Relaxed surfaces of LaSnPd6 (Fm-3m)

Miller indices refer to the conventional cell with roughly a = 8.2 Å. A slab's termination, or an adsorbate's site, needn't be the most stable one. Unless it was free, the lattice is the bulk crystal's, which may come from another functional.

A (111) slab with H added as an adsorbate (HLa2Pd12Sn2), relaxed in RPBE with the first 8 atoms held:
17
Lattice="5.8953 0 0 -2.9476 5.1055 0 0 0 22.8602" pbc="T T F"
La 0 0 6.337
Pd 2.948 0.023 6.691
Pd 1.493 2.541 6.691
Pd 4.402 2.541 6.691
Pd 0 1.702 8.977
Sn 2.948 1.702 8.977
Pd -1.474 4.255 8.977
Pd 1.474 4.255 8.977
Pd 1.493 0.861 11.365
Pd 4.403 0.863 11.365
La 0 3.404 11.449
Pd 2.946 3.382 11.365
Sn 0 0 13.61
Pd 2.992 0.042 13.835
Pd 1.488 2.493 13.835
Pd 4.363 2.57 13.835
H 0 3.404 14.466

A (111) slab with H added as an adsorbate (HLa2Pd12Sn2), relaxed in RPBE with the first 8 atoms held:
17
Lattice="5.8953 0 0 -2.9476 5.1055 0 0 0 22.8602" pbc="T T F"
Pd 2.948 0.033 6.598
Pd 1.502 2.536 6.598
Pd 4.393 2.536 6.598
Sn 0 0 6.723
Pd 1.474 0.851 8.977
Pd 4.421 0.851 8.977
La 0 3.404 8.977
Pd 2.948 3.404 8.977
Sn 2.948 1.702 11.307
Pd 0 1.659 11.402
Pd -1.511 4.276 11.402
Pd 1.511 4.276 11.402
Pd 2.949 0.022 13.673
Pd 1.495 2.541 13.671
Pd 4.403 2.541 13.673
La -2.946 5.105 14.045
H 2.951 1.7 14.533

A (111) slab with H added as an adsorbate (HLa2Pd12Sn2), relaxed in RPBE with the first 8 atoms held:
17
Lattice="5.8953 0 0 -2.9476 5.1055 0 0 0 22.8602" pbc="T T F"
Pd 2.948 0.033 6.598
Pd 1.502 2.536 6.598
Pd 4.393 2.536 6.598
Sn 0 0 6.723
Pd 1.474 0.851 8.977
Pd 4.421 0.851 8.977
La 0 3.404 8.977
Pd 2.948 3.404 8.977
Pd 0 1.65 11.379
Sn 2.948 1.702 11.366
Pd -1.519 4.28 11.379
Pd 1.519 4.28 11.379
Pd 2.948 0.033 13.704
Pd 1.503 2.536 13.704
Pd 4.393 2.536 13.704
La 0 0 14.068
H 0 3.404 14.344

A (111) slab with OH added as an adsorbate (HLa2OPd12Sn2), relaxed in RPBE with the first 8 atoms held:
18
Lattice="5.8953 0 0 -2.9476 5.1055 0 0 0 22.8602" pbc="T T F"
Pd 2.948 0.033 6.598
Pd 1.502 2.536 6.598
Pd 4.393 2.536 6.598
Sn 0 0 6.723
Pd 1.474 0.851 8.977
Pd 4.421 0.851 8.977
La 0 3.404 8.977
Pd 2.948 3.404 8.977
Sn 2.946 1.701 11.339
Pd -0.002 1.643 11.376
Pd -1.525 4.283 11.375
Pd 1.523 4.283 11.377
Pd 2.944 0.014 13.584
Pd 1.484 2.544 13.585
Pd 4.405 2.545 13.584
La 2.943 5.104 14.592
O 2.93 5.098 16.707
H 5.863 0.006 17.674
